Relaxed structures: P6/mmm SrPd5(11-21) on Pnma TiSi(210)

2 cells of SrPd5(11-21) on 2 of TiSi(210), with [1-100] along [1-20]; the film is strained by +4.4% and −3.2% in the plane and −0.1% along its normal. The learned potential PET-MAD placed the film on the substrate, for up to three pairs of terminations. DFT then relaxed up to 6 Å on each side of the interface, with the rest of the substrate held and the rest of the film rigid, and the same atoms of each slab alone.

The interface (60 Pd, 40 Si, 12 Sr and 40 Ti atoms), relaxed in r2SCAN+rVV10:
152
Lattice="0 9.7399 0 -9.9762 0 0 0 0 38.4" pbc="T T F"
Si -9.239 1.668 7.146
Si -4.251 1.668 7.146
Si -8.221 6.538 7.146
Si -3.233 6.538 7.146
Ti -8.096 4.033 7.586
Ti -3.108 4.033 7.586
Ti -9.363 8.901 7.584
Ti -4.375 8.901 7.584
Si -5.653 3.433 7.859
Si -0.665 3.433 7.859
Si -6.817 8.303 7.858
Si -1.829 8.303 7.858
Ti -6.835 1.139 8.003
Ti -1.847 1.139 8.003
Ti -5.636 6.01 8.005
Ti -0.648 6.01 8.005
Si -9.316 4.338 9.729
Si -4.328 4.338 9.729
Si -8.144 9.208 9.727
Si -3.156 9.208 9.727
Ti -9.322 1.777 9.815
Ti -4.334 1.777 9.815
Ti -8.137 6.647 9.815
Ti -3.149 6.647 9.815
Ti -6.868 3.752 10.325
Ti -1.88 3.752 10.325
Ti -5.604 8.623 10.326
Ti -0.616 8.623 10.326
Si -6.733 1.203 10.505
Si -1.745 1.203 10.505
Si -5.738 6.073 10.506
Si -0.75 6.073 10.506
Si -8.204 2.121 12.12
Si -3.216 2.121 12.12
Si -9.254 6.991 12.12
Si -4.266 6.991 12.12
Ti -9.337 4.425 12.267
Ti -4.349 4.425 12.267
Ti -8.121 9.295 12.267
Ti -3.133 9.295 12.267
Ti -5.627 1.549 12.758
Ti -0.639 1.549 12.758
Ti -6.843 6.419 12.758
Ti -1.855 6.419 12.758
Si -6.752 3.85 12.918
Si -1.772 3.854 12.91
Si -5.709 8.723 12.9
Si -0.738 8.723 12.922
Si -8.216 4.792 14.537
Si -3.232 4.801 14.54
Si -9.253 9.678 14.528
Si -4.249 9.667 14.516
Ti -8.11 2.24 14.693
Ti -3.118 2.239 14.696
Ti -9.369 7.101 14.665
Ti -4.358 7.11 14.718
Ti -0.653 4.25 15.21
Ti -6.834 9.108 15.194
Si -5.686 1.659 15.312
Si -0.702 1.672 15.319
Ti -5.636 4.227 15.275
Si -6.766 6.516 15.269
Si -1.818 6.546 15.34
Ti -1.853 9.117 15.29
Si -8.134 7.528 16.838
Ti -4.313 0.046 17.014
Si -9.301 2.629 17.03
Si -4.294 2.599 16.985
Ti -9.312 0.054 17.057
Ti -8.138 4.942 17.091
Ti -3.166 4.9 17.08
Si -3.214 7.5 17.116
Ti -6.9 1.943 17.532
Ti -1.896 2 17.533
Ti -5.637 6.761 17.474
Ti -0.536 6.963 17.485
Si -0.714 4.391 17.821
Si -6.644 9.169 17.816
Si -5.766 4.206 17.968
Si -1.779 9.204 18.012
Pd -7.945 7.662 19.136
Pd -4.739 2.079 19.24
Pd -2.492 6.568 19.2
Pd -2.297 3.804 19.487
Pd -7.258 5.175 19.598
Pd -9.876 5.741 19.635
Pd -9.895 9.418 19.559
Pd -7.203 0.629 19.788
Pd -4.633 5.062 19.802
Pd -2.401 0.774 19.855
Sr -9.548 2.724 20.191
Sr -4.814 8.262 20.252
Pd -6.484 3.059 21.012
Pd -1.38 7.883 21.178
Pd -5.662 0.685 22.041
Pd -0.976 5.29 22.016
Pd -3.37 6.246 21.975
Pd -0.763 0.662 22.059
Pd -8.371 4.785 22.068
Pd -5.897 5.538 22.095
Sr -8.476 7.887 22.25
Pd -8.158 1.312 22.266
Sr -3.514 3.024 22.277
Pd -3.172 9.513 22.307
Pd -0.114 3.023 23.303
Pd -5.125 7.91 23.304
Pd -9.469 0.598 24.409
Pd -4.481 0.594 24.41
Pd -1.987 1.416 24.41
Sr -6.975 3.031 24.41
Pd -1.987 4.646 24.408
Pd -9.469 5.464 24.41
Pd -4.481 5.468 24.409
Pd -6.975 6.286 24.41
Sr -1.987 7.901 24.41
Pd -6.975 9.516 24.408
Pd -3.8 3.032 25.557
Pd -8.788 7.902 25.557
Pd -8.105 0.594 26.704
Pd -3.117 0.598 26.704
Pd -5.611 1.416 26.704
Sr -0.623 3.031 26.704
Pd -5.611 4.646 26.702
Pd -8.105 5.468 26.704
Pd -3.117 5.464 26.704
Pd -0.623 6.286 26.704
Sr -5.611 7.901 26.704
Pd -0.623 9.516 26.702
Pd -7.431 3.032 27.846
Pd -2.443 7.902 27.846
Sr -4.175 3.034 28.843
Sr -9.163 7.904 28.843
Pd -6.721 0.585 28.983
Pd -1.732 0.604 28.985
Pd -9.198 1.381 29.025
Pd -9.199 4.681 29.022
Pd -6.72 5.474 28.985
Pd -1.733 5.455 28.983
Pd -4.21 6.252 29.025
Pd -4.211 9.551 29.022
Pd -1.026 3.032 30.109
Pd -6.014 7.902 30.109
Sr -7.64 3.033 31.138
Sr -2.652 7.903 31.138
Pd -3.012 1.573 31.172
Pd -3.011 4.489 31.174
Pd -8 6.443 31.172
Pd -7.999 9.359 31.174
Pd -5.427 0.556 31.284
Pd -0.436 0.641 31.287
Pd -0.439 5.426 31.284
Pd -5.424 5.511 31.287

The strained slab of P6/mmm SrPd5(11-21) alone (60 Pd and 12 Sr atoms), relaxed in r2SCAN+rVV10:
72
Lattice="0 9.7399 0 -9.9762 0 0 0 0 25.6" pbc="T T F"
Pd -2.768 3.01 6.648
Pd -7.758 7.88 6.653
Pd -7.165 0.574 7.496
Pd -2.178 0.576 7.496
Sr -9.773 3.008 7.514
Pd -7.166 5.444 7.495
Pd -2.178 5.443 7.496
Sr -4.786 7.878 7.515
Pd -4.658 1.463 7.585
Pd -4.658 4.555 7.585
Pd -9.646 6.33 7.584
Pd -9.646 9.428 7.585
Pd -6.567 3.009 8.615
Pd -1.577 7.879 8.613
Pd -8.38 1.384 9.741
Pd -8.38 4.633 9.741
Pd -3.392 6.256 9.741
Pd -3.392 9.5 9.741
Pd -5.874 0.575 9.793
Pd -0.887 0.573 9.794
Sr -3.364 3.008 9.833
Pd -5.875 5.443 9.793
Pd -0.887 5.444 9.793
Sr -8.354 7.878 9.833
Pd -0.17 3.008 10.944
Pd -5.159 7.878 10.944
Pd -9.481 0.576 12.056
Pd -4.493 0.571 12.056
Pd -1.999 1.393 12.057
Sr -6.987 3.008 12.056
Pd -1.999 4.623 12.055
Pd -9.481 5.441 12.056
Pd -4.493 5.445 12.056
Pd -6.987 6.263 12.057
Sr -1.999 7.878 12.056
Pd -6.987 9.493 12.055
Pd -3.812 3.01 13.204
Pd -8.8 7.88 13.204
Pd -5.623 4.623 14.349
Pd -0.635 9.493 14.349
Pd -8.117 0.571 14.351
Pd -3.129 0.576 14.35
Pd -5.623 1.393 14.351
Sr -0.635 3.008 14.351
Pd -8.117 5.445 14.35
Pd -3.129 5.441 14.351
Pd -0.635 6.263 14.351
Sr -5.623 7.878 14.351
Pd -7.443 3.009 15.493
Pd -2.455 7.879 15.493
Sr -4.187 3.011 16.489
Sr -9.175 7.881 16.489
Pd -6.733 0.563 16.63
Pd -1.744 0.581 16.631
Pd -1.745 5.433 16.63
Pd -6.732 5.451 16.631
Pd -9.21 1.359 16.671
Pd -9.211 4.658 16.669
Pd -4.222 6.229 16.671
Pd -4.223 9.528 16.669
Pd -1.038 3.009 17.756
Pd -6.026 7.879 17.756
Pd -3.024 1.551 18.819
Sr -7.652 3.01 18.785
Pd -3.023 4.466 18.821
Pd -8.012 6.421 18.819
Sr -2.664 7.88 18.785
Pd -8.011 9.336 18.821
Pd -5.439 0.534 18.93
Pd -0.448 0.618 18.934
Pd -0.451 5.404 18.93
Pd -5.436 5.488 18.934

The interface (60 Pd, 40 Si, 12 Sr and 40 Ti atoms), relaxed in r2SCAN+rVV10:
152
Lattice="0 9.7399 0 -9.9762 0 0 0 0 38.4" pbc="T T F"
Si -9.239 1.668 6.856
Si -4.251 1.668 6.856
Si -8.221 6.538 6.856
Si -3.233 6.538 6.856
Ti -8.096 4.033 7.296
Ti -3.108 4.033 7.296
Ti -9.363 8.901 7.294
Ti -4.375 8.901 7.294
Si -5.653 3.433 7.569
Si -0.665 3.433 7.569
Si -6.817 8.303 7.568
Si -1.829 8.303 7.568
Ti -6.835 1.139 7.713
Ti -1.847 1.139 7.713
Ti -5.636 6.01 7.715
Ti -0.648 6.01 7.715
Si -9.316 4.338 9.439
Si -4.328 4.338 9.439
Si -8.144 9.208 9.437
Si -3.156 9.208 9.437
Ti -9.322 1.777 9.525
Ti -4.334 1.777 9.525
Ti -8.137 6.647 9.525
Ti -3.149 6.647 9.525
Ti -6.868 3.752 10.035
Ti -1.88 3.752 10.035
Ti -5.604 8.623 10.036
Ti -0.616 8.623 10.036
Si -6.733 1.203 10.215
Si -1.745 1.203 10.215
Si -5.738 6.073 10.216
Si -0.75 6.073 10.216
Si -8.204 2.121 11.83
Si -3.216 2.121 11.83
Si -9.254 6.991 11.83
Si -4.266 6.991 11.83
Ti -9.337 4.425 11.976
Ti -4.349 4.425 11.976
Ti -8.121 9.295 11.976
Ti -3.133 9.295 11.976
Ti -5.627 1.549 12.468
Ti -0.639 1.549 12.468
Ti -6.843 6.419 12.468
Ti -1.855 6.419 12.468
Si -6.76 3.854 12.606
Si -1.759 3.854 12.625
Si -5.717 8.716 12.622
Si -0.734 8.72 12.621
Si -8.21 4.801 14.24
Si -3.214 4.801 14.238
Si -9.247 9.668 14.215
Si -4.251 9.67 14.219
Ti -8.098 2.233 14.402
Ti -3.107 2.235 14.389
Ti -9.356 7.105 14.418
Ti -4.356 7.121 14.454
Ti -5.614 4.236 14.88
Ti -6.845 9.108 14.942
Si -5.678 1.664 15.015
Si -0.684 1.661 15.031
Ti -0.637 4.244 14.981
Si -6.789 6.536 15.032
Si -1.838 6.542 15.029
Ti -1.868 9.105 14.952
Ti -4.33 0.025 16.71
Si -9.238 2.596 16.733
Si -4.226 2.567 16.725
Ti -9.335 9.736 16.702
Ti -3.067 4.848 16.77
Ti -8.089 4.886 16.769
Si -8.187 7.466 16.802
Si -3.197 7.385 16.992
Ti -6.841 2.005 17.237
Ti -0.599 6.768 17.156
Ti -1.806 1.919 17.287
Ti -5.673 6.884 17.278
Si -5.624 4.302 17.433
Si -1.731 9.081 17.619
Si -6.756 9.167 17.603
Si -0.715 4.197 17.722
Pd -9.137 1.524 18.878
Pd -4.046 9.001 19.014
Pd -4.191 6.014 19.096
Pd -9.157 5.289 19.178
Pd -1.71 5.822 19.246
Pd -6.633 5.177 19.29
Pd -6.637 0.694 19.492
Pd -1.797 0.663 19.515
Sr -4.262 2.821 19.799
Sr -9.268 8.245 19.818
Pd -0.993 3.23 19.998
Pd -6.131 7.782 20.048
Pd -4.949 0.451 21.512
Pd -9.974 0.859 21.509
Sr -7.894 3.115 21.632
Pd -2.689 4.627 21.623
Pd -5.191 5.529 21.556
Pd -0.299 5.606 21.581
Pd -7.714 6.251 21.559
Sr -2.873 7.894 21.72
Pd -7.488 9.537 21.825
Pd -2.48 1.64 21.853
Pd -4.539 3.075 22.816
Pd -9.466 7.982 22.823
Pd -6.342 1.426 23.799
Pd -6.35 4.723 23.843
Pd -1.35 9.627 23.795
Pd -8.844 0.679 23.925
Pd -3.842 0.664 23.918
Pd -8.845 5.516 23.872
Pd -3.843 5.527 23.889
Pd -1.337 6.369 23.904
Sr -1.335 3.173 24.021
Sr -6.332 7.891 23.964
Pd -8.117 3.105 25.031
Pd -3.129 7.975 25.031
Pd -7.435 0.671 26.178
Pd -2.446 0.667 26.178
Pd -9.928 1.489 26.178
Sr -4.94 3.104 26.178
Pd -9.929 4.718 26.176
Pd -7.434 5.537 26.178
Pd -2.447 5.541 26.178
Pd -4.94 6.359 26.178
Sr -9.928 7.974 26.178
Pd -4.941 9.588 26.176
Pd -1.775 3.104 27.302
Pd -6.763 7.974 27.302
Pd -6.061 0.671 28.448
Pd -1.075 0.664 28.447
Sr -8.544 3.106 28.414
Pd -6.063 5.534 28.447
Pd -1.073 5.541 28.448
Sr -3.556 7.976 28.414
Pd -3.556 1.49 28.475
Pd -3.557 4.718 28.472
Pd -8.544 6.36 28.475
Pd -8.545 9.588 28.472
Pd -5.348 3.105 29.645
Pd -0.359 7.975 29.645
Pd -9.736 0.67 30.74
Pd -4.749 0.67 30.741
Pd -7.246 1.545 30.705
Sr -2.188 3.105 30.742
Pd -7.246 4.664 30.706
Pd -9.737 5.54 30.741
Pd -4.748 5.54 30.74
Pd -2.258 6.415 30.705
Sr -7.176 7.975 30.742
Pd -2.258 9.534 30.706
Pd -9.191 3.104 31.563
Pd -4.203 7.974 31.563

The strained slab of P6/mmm SrPd5(11-21) alone (60 Pd and 12 Sr atoms), relaxed in r2SCAN+rVV10:
72
Lattice="0 9.7399 0 -9.9762 0 0 0 0 25.6" pbc="T T F"
Pd -6.482 0.639 6.71
Pd -1.494 0.653 6.709
Pd -6.482 5.523 6.709
Pd -1.494 5.509 6.71
Pd -8.918 1.628 6.791
Pd -8.918 4.534 6.791
Pd -3.93 6.498 6.791
Pd -3.93 9.404 6.791
Sr -4.164 3.081 6.863
Sr -9.152 7.951 6.863
Pd -0.899 3.081 7.861
Pd -5.887 7.951 7.861
Pd -5.14 0.649 8.987
Pd -0.152 0.643 8.986
Pd -2.655 1.416 8.974
Pd -2.655 4.745 8.975
Pd -5.14 5.513 8.986
Pd -0.152 5.519 8.987
Pd -7.643 6.286 8.974
Pd -7.643 9.616 8.974
Sr -7.677 3.081 9.079
Sr -2.689 7.951 9.079
Pd -4.429 3.081 10.148
Pd -9.417 7.951 10.148
Pd -8.756 0.65 11.264
Pd -3.768 0.642 11.264
Pd -6.262 1.461 11.268
Sr -1.302 3.08 11.251
Pd -6.262 4.701 11.267
Pd -8.756 5.512 11.264
Pd -3.768 5.52 11.264
Pd -1.274 6.331 11.268
Sr -6.29 7.951 11.251
Pd -1.274 9.571 11.268
Pd -8.097 3.081 12.397
Pd -3.108 7.951 12.397
Pd -7.414 0.647 13.543
Pd -2.425 0.643 13.544
Pd -9.908 1.465 13.544
Sr -4.92 3.08 13.544
Pd -9.908 4.695 13.542
Pd -7.413 5.513 13.544
Pd -2.426 5.517 13.543
Pd -4.92 6.335 13.544
Sr -9.908 7.95 13.544
Pd -4.92 9.565 13.542
Pd -1.754 3.081 14.667
Pd -6.743 7.951 14.667
Pd -6.04 0.647 15.813
Pd -1.054 0.64 15.813
Pd -3.535 1.466 15.841
Sr -8.524 3.082 15.78
Pd -3.536 4.695 15.838
Pd -6.042 5.51 15.813
Pd -1.052 5.517 15.813
Pd -8.523 6.336 15.841
Sr -3.535 7.952 15.78
Pd -8.524 9.565 15.838
Pd -5.327 3.081 17.011
Pd -0.339 7.951 17.011
Pd -9.716 0.646 18.106
Pd -4.728 0.646 18.106
Pd -7.225 1.522 18.07
Sr -2.167 3.082 18.108
Pd -7.225 4.64 18.072
Pd -9.716 5.516 18.106
Pd -4.727 5.516 18.106
Pd -2.237 6.392 18.07
Sr -7.155 7.952 18.108
Pd -2.237 9.51 18.072
Pd -9.17 3.08 18.929
Pd -4.182 7.95 18.929
